Relaxed surfaces of FeCoSc (Imma)

Miller indices refer to the conventional cell with roughly a = 4.9 Å, b = 4.9 Å, c = 7.0 Å. A slab's termination, or an adsorbate's site, needn't be the most stable one. Unless it was free, the lattice is the bulk crystal's, which may come from another functional.

A (011) slab (12 Co, 12 Fe and 12 Sc atoms, net moment 39.7 μB), relaxed in r2SCAN:
36
Lattice="4.9989 0 0 0 8.4579 0 0 0 27.0209" pbc="T T F"
Fe 0 1.536 7.645
Sc 0 4.471 8.036
Sc 2.499 8.391 8.014
Fe 0 8.354 9.418
Co 1.273 2.082 9.46
Co 3.726 2.082 9.46
Fe 2.499 4.22 9.484
Co 1.279 6.294 9.501
Co 3.72 6.294 9.501
Sc 0 4.143 10.961
Sc 2.499 8.367 10.976
Fe 2.499 2.74 11.488
Fe 0 6.972 11.508
Sc 0 1.321 11.982
Sc 2.499 5.542 12.034
Fe 2.499 1.26 13.505
Co 1.25 3.363 13.51
Co 3.749 3.363 13.51
Fe 0 5.467 13.516
Co 1.25 7.592 13.51
Co 3.749 7.592 13.51
Sc 0 1.184 14.987
Sc 2.499 5.406 15.039
Fe 0 3.987 15.533
Fe 2.499 8.213 15.512
Sc 0 6.818 16.045
Sc 2.499 2.584 16.06
Co 1.22 0.433 17.52
Co 3.779 0.433 17.52
Fe 0 2.506 17.537
Co 1.227 4.645 17.561
Co 3.772 4.645 17.561
Fe 2.499 6.831 17.603
Sc 2.499 2.256 18.985
Sc 0 6.793 19.007
Fe 2.499 5.191 19.376

A (011) slab (6 Co, 6 Fe and 6 Sc atoms, net moment 19.9 μB), relaxed in r2SCAN with the first 8 atoms held:
18
Lattice="4.9124 0 0 2.3689 4.3035 0 0 0 26.5015" pbc="T T F"
Sc 3.709 2.192 10.971
Fe 1.283 0.758 11.49
Sc 6.137 3.627 12.01
Fe 2.565 1.516 13.51
Co 5.022 1.516 13.51
Co 3.75 3.668 13.51
Sc 6.275 3.709 15.011
Fe 3.848 2.274 15.531
Fe 5.976 3.532 7.657
Sc 3.543 2.094 7.976
Fe 0.051 0.03 9.448
Co 2.48 0.019 9.486
Co 1.212 2.163 9.486
Sc 1.423 0.841 16.057
Co 3.966 0.859 17.561
Fe 5.123 3.028 17.556
Co 2.665 3.061 17.561
Sc 1.634 0.966 18.959

A (101) slab (12 Co, 12 Fe and 12 Sc atoms, net moment 39.4 μB), relaxed in r2SCAN:
36
Lattice="4.9124 0 0 0.2185 8.6309 0 0 0 26.9873" pbc="T T F"
Co 2.354 0.074 7.65
Sc 4.856 1.579 7.965
Sc 2.449 5.784 8.002
Co 1.157 3.7 9.402
Fe 1.303 7.968 9.447
Co 3.796 7.964 9.439
Fe 2.376 1.537 9.464
Fe 3.642 3.68 9.514
Fe 4.929 5.821 9.493
Sc 4.869 1.495 10.98
Sc 2.505 5.799 10.978
Co 2.488 2.908 11.478
Co 5.037 7.222 11.48
Sc 2.429 0.018 11.964
Sc 4.993 4.33 11.973
Fe 0 0 13.494
Fe 1.286 2.158 13.492
Co 3.743 2.153 13.497
Fe 2.565 4.315 13.494
Co 1.388 6.477 13.49
Fe 3.845 6.473 13.495
Sc 0.138 4.301 15.014
Sc 2.701 8.613 15.023
Co 0.093 1.409 15.508
Co 2.643 5.723 15.51
Sc 2.626 2.832 16.009
Sc 0.262 7.135 16.007
Co 1.335 0.667 17.548
Fe 3.828 0.663 17.541
Fe 0.202 2.81 17.495
Fe 1.489 4.951 17.473
Fe 2.755 7.094 17.523
Co 3.973 4.93 17.585
Sc 2.682 2.847 18.985
Sc 0.275 7.052 19.023
Co 2.777 8.557 19.337

A (001) slab (16 Co, 16 Fe and 16 Sc atoms, net moment 52.4 μB), relaxed in r2SCAN:
48
Lattice="5.0204 0 0 0 9.9978 0 0 0 28.5134" pbc="T T F"
Fe 0.011 0 7.58
Fe 2.499 0 7.58
Sc 1.255 2.518 8.227
Sc 1.255 7.48 8.227
Co 3.765 1.293 9.115
Co 3.765 8.705 9.115
Co 3.765 3.823 9.193
Co 3.765 6.175 9.193
Sc 1.255 0 10.018
Sc 1.255 4.999 10.042
Fe 0.007 2.509 10.822
Fe 2.503 2.509 10.822
Fe 0.007 7.489 10.822
Fe 2.503 7.489 10.822
Sc 3.765 0 11.693
Sc 3.765 4.999 11.732
Co 1.255 1.25 12.544
Co 1.255 3.745 12.547
Co 1.255 6.253 12.547
Co 1.255 8.748 12.544
Sc 3.765 2.5 13.437
Sc 3.765 7.498 13.437
Fe 2.513 0 14.249
Fe 5.017 0 14.249
Fe 0.003 4.999 14.265
Fe 2.507 4.999 14.265
Sc 1.255 2.499 15.076
Sc 1.255 7.498 15.076
Co 3.765 1.254 15.966
Co 3.765 3.749 15.97
Co 3.765 6.249 15.97
Co 3.765 8.744 15.966
Sc 1.255 0 16.782
Sc 1.255 4.999 16.821
Fe 2.517 2.49 17.691
Fe 5.013 2.49 17.691
Fe 2.517 7.508 17.691
Fe 5.013 7.508 17.691
Sc 3.765 0 18.472
Sc 3.765 4.999 18.496
Co 1.255 1.176 19.32
Co 1.255 8.822 19.32
Co 1.255 3.706 19.399
Co 1.255 6.291 19.399
Sc 3.765 2.481 20.286
Sc 3.765 7.517 20.286
Fe 2.521 4.999 20.934
Fe 5.009 4.999 20.934

A (103) slab (20 Co, 20 Fe and 20 Sc atoms, net moment 66.6 μB), relaxed in r2SCAN:
60
Lattice="8.6087 0 0 2.9278 9.6045 0 0 0 25.2303" pbc="T T F"
Co 1.352 0.871 7.725
Sc 5.741 2.122 8.14
Sc 7.179 7.066 8.145
Co 3.481 0.255 8.568
Fe 7.846 0.251 8.576
Fe 8.556 2.614 8.565
Co 5.012 5.032 8.603
Fe 9.189 5.083 8.563
Fe 9.93 7.472 8.576
Sc 2.772 3.108 8.686
Sc 4.206 7.879 8.689
Co 7.14 4.378 9.457
Co 8.573 9.201 9.456
Sc 1.412 0.885 10.299
Sc 2.848 5.689 10.289
Fe 4.27 1.341 10.527
Fe 4.988 3.704 10.492
Co 9.317 3.733 10.541
Fe 5.719 6.151 10.494
Fe 6.443 8.514 10.532
Co 10.766 8.512 10.549
Sc 7.121 1.766 10.818
Sc 8.564 6.571 10.818
Co 2.874 3.062 11.565
Co 4.328 7.866 11.574
Sc 7.193 4.365 12.341
Sc 8.657 9.17 12.331
Fe 0 0 12.615
Fe 0.736 2.409 12.617
Co 5.04 2.401 12.614
Fe 1.464 4.802 12.615
Co 6.496 7.203 12.616
Fe 10.8 7.195 12.613
Sc 2.88 0.435 12.899
Sc 4.344 5.239 12.889
Co 7.208 1.739 13.657
Co 8.663 6.542 13.665
Sc 2.973 3.033 14.413
Sc 4.415 7.839 14.412
Co 0.77 1.093 14.681
Fe 5.093 1.09 14.698
Fe 5.817 3.453 14.736
Co 2.22 5.871 14.689
Fe 6.549 5.9 14.738
Fe 7.266 8.264 14.703
Sc 8.688 3.916 14.941
Sc 10.124 8.719 14.932
Co 2.963 0.404 15.775
Co 4.396 5.226 15.773
Sc 7.33 1.725 16.541
Sc 8.765 6.496 16.544
Co 6.525 4.572 16.627
Fe 1.606 2.132 16.654
Fe 2.348 4.521 16.667
Fe 2.98 6.991 16.665
Co 8.055 9.349 16.662
Fe 3.691 9.354 16.655
Sc 4.358 2.539 17.085
Sc 5.796 7.483 17.091
Co 10.185 8.733 17.506

A (013) slab (20 Co, 20 Fe and 20 Sc atoms, net moment 66.3 μB), relaxed in r2SCAN:
60
Lattice="4.9989 0 0 0 16.5279 0 0 0 25.2378" pbc="T T F"
Fe 0 0.103 7.59
Sc 0 4.23 8.109
Sc 2.499 12.692 8.122
Fe 2.499 5.87 8.548
Fe 0 14.305 8.535
Co 1.238 1.785 8.64
Co 3.761 1.785 8.64
Sc 0 7.419 8.584
Co 1.328 10.136 8.62
Co 3.671 10.136 8.62
Sc 2.499 15.796 8.667
Fe 2.499 3.635 9.503
Fe 0 11.986 9.471
Sc 2.499 8.152 10.274
Sc 0 16.425 10.376
Co 1.224 5.504 10.489
Co 3.775 5.504 10.489
Fe 0 9.646 10.474
Co 1.271 13.8 10.504
Co 3.728 13.8 10.504
Fe 2.499 1.385 10.642
Sc 2.499 11.169 10.744
Sc 0 2.894 10.825
Fe 0 7.362 11.528
Fe 2.499 15.634 11.613
Sc 0 11.884 12.332
Sc 2.499 3.616 12.401
Fe 0 5.091 12.619
Co 1.244 9.22 12.559
Co 3.755 9.22 12.559
Fe 2.499 13.355 12.619
Co 1.244 0.962 12.679
Co 3.755 0.962 12.679
Sc 2.499 6.565 12.837
Sc 0 14.825 12.906
Fe 2.499 11.076 13.625
Fe 0 2.819 13.71
Sc 0 7.287 14.413
Sc 2.499 15.54 14.494
Fe 2.499 8.797 14.595
Co 1.224 4.677 14.749
Co 3.775 4.677 14.749
Co 1.271 12.909 14.734
Co 3.728 12.909 14.734
Fe 0 0.535 14.764
Sc 0 10.284 14.862
Sc 2.499 2.03 14.963
Fe 2.499 6.546 15.735
Fe 0 14.723 15.767
Co 1.328 0.045 16.618
Co 3.671 0.045 16.618
Co 1.238 8.396 16.598
Co 3.761 8.396 16.598
Sc 2.499 10.914 16.571
Sc 0 2.762 16.654
Fe 2.499 4.312 16.69
Fe 0 12.404 16.703
Sc 0 5.951 17.128
Sc 2.499 14.017 17.116
Fe 0 10.079 17.648

A (010) slab (10 Co, 10 Fe and 10 Sc atoms, net moment 32.2 μB), relaxed in r2SCAN with the first 12 atoms held:
30
Lattice="4.9989 0 0 0 6.8067 0 0 0 26.1959" pbc="T T F"
Co 1.25 1.702 11.215
Co 3.749 1.702 11.215
Sc 0 4.23 11.215
Sc 2.499 5.98 11.215
Fe 0 0 12.47
Fe 2.499 3.403 12.47
Sc 2.499 0.827 13.726
Sc 0 2.577 13.726
Co 1.25 5.105 13.726
Co 3.749 5.105 13.726
Fe 0 0 14.981
Fe 2.499 3.403 14.981
Fe 2.499 3.587 7.54
Fe 0 6.623 7.54
Sc 2.499 0.754 8.601
Sc 0 2.649 8.601
Co 1.25 5.105 8.818
Co 3.749 5.105 8.818
Fe 0 0.047 9.954
Fe 2.499 3.356 9.954
Sc 0 4.234 16.233
Sc 2.499 5.976 16.233
Co 1.25 1.702 16.262
Co 3.749 1.702 16.262
Fe 0 0.065 17.521
Fe 2.499 3.339 17.521
Co 1.25 5.105 18.452
Co 3.749 5.105 18.452
Sc 2.499 0.677 18.802
Sc 0 2.726 18.802

A (031) slab (28 Co, 28 Fe and 28 Sc atoms, net moment 91.7 μB), relaxed in r2SCAN:
84
Lattice="4.9989 0 0 0 21.0282 0 0 0 26.2755" pbc="T T F"
Fe 0 20.802 7.546
Sc 2.499 6.267 7.674
Sc 0 16.791 7.697
Fe 2.499 3.386 8.38
Fe 0 13.883 8.402
Co 1.29 18.999 8.407
Co 3.709 18.999 8.407
Co 1.207 8.46 8.52
Co 3.792 8.46 8.52
Sc 0 11.005 8.677
Sc 2.499 0.465 8.765
Sc 0 2.297 9.145
Fe 0 6.546 9.097
Fe 2.499 17.085 9.13
Sc 2.499 12.869 9.173
Fe 2.499 9.968 9.85
Co 1.248 4.662 9.892
Co 3.751 4.662 9.892
Co 1.252 15.203 9.912
Co 3.747 15.203 9.912
Fe 0 20.457 9.892
Sc 2.499 7.128 10.514
Sc 0 17.616 10.544
Fe 2.499 2.662 10.649
Fe 0 13.194 10.642
Sc 0 8.862 10.881
Sc 2.499 19.337 10.943
Co 1.249 0.764 11.503
Co 3.75 0.764 11.503
Fe 0 6.003 11.518
Co 1.253 11.292 11.47
Co 3.746 11.292 11.47
Fe 2.499 16.521 11.555
Sc 0 3.182 12.077
Sc 2.499 13.703 12.098
Fe 2.499 9.347 12.316
Fe 0 19.857 12.333
Sc 2.499 4.887 12.515
Sc 0 15.4 12.556
Fe 2.499 2.106 13.138
Co 1.249 7.368 13.115
Co 3.75 7.368 13.115
Fe 0 12.62 13.138
Co 1.249 17.873 13.161
Co 3.75 17.873 13.161
Sc 0 9.841 13.72
Sc 2.499 20.354 13.76
Fe 0 5.384 13.943
Fe 2.499 15.894 13.96
Sc 0 1.03 14.198
Sc 2.499 11.538 14.178
Fe 2.499 8.72 14.721
Co 1.249 3.448 14.773
Co 3.75 3.448 14.773
Co 1.253 13.949 14.805
Co 3.746 13.949 14.805
Fe 0 19.238 14.757
Sc 2.499 5.904 15.333
Sc 0 16.379 15.394
Fe 2.499 1.55 15.627
Fe 0 12.047 15.633
Sc 0 7.624 15.731
Sc 2.499 18.113 15.762
Fe 0 4.784 16.384
Co 1.252 10.038 16.364
Co 3.747 10.038 16.364
Fe 2.499 15.273 16.426
Co 1.248 20.579 16.384
Co 3.751 20.579 16.384
Sc 0 1.916 17.13
Fe 2.499 8.156 17.146
Sc 2.499 12.372 17.103
Fe 0 18.695 17.179
Sc 2.499 3.747 17.511
Sc 0 14.236 17.598
Co 1.207 16.781 17.755
Co 3.792 16.781 17.755
Fe 2.499 0.827 17.896
Co 1.29 6.241 17.869
Co 3.709 6.241 17.869
Fe 0 11.358 17.874
Sc 0 8.45 18.578
Sc 2.499 18.974 18.602
Fe 0 4.439 18.729

A (112) slab (10 Co, 10 Fe and 10 Sc atoms, net moment 32.6 μB), relaxed in r2SCAN with the first 12 atoms held:
30
Lattice="4.9124 0 0 -0.0219 7.0847 0 0 0 25.9615" pbc="T T F"
Fe 3.63 1.775 11.149
Co 1.163 5.317 11.149
Fe 0 0 12.376
Co 2.456 0 12.376
Sc 1.203 2.657 12.393
Sc 3.687 4.428 12.358
Co 3.728 1.768 13.603
Fe 1.261 5.31 13.603
Sc 1.34 0.878 14.813
Co 0.087 3.535 14.83
Fe 2.544 3.535 14.83
Sc 3.747 6.192 14.848
Sc 3.527 4.595 7.442
Sc 1.102 2.566 7.496
Fe 4.772 0.044 7.587
Co 2.31 0.01 7.698
Co 3.576 1.796 8.653
Fe 1.075 5.29 8.672
Sc 1.14 0.889 9.934
Co 4.819 3.544 9.879
Fe 2.368 3.551 9.865
Sc 3.554 6.204 9.952
Fe 3.83 1.797 16.072
Co 1.326 5.269 16.085
Fe 0.139 7.052 17.23
Sc 3.856 4.445 17.32
Co 2.59 7.064 17.256
Sc 1.383 2.563 17.386
Co 3.784 1.65 18.34
Fe 1.476 5.377 18.394
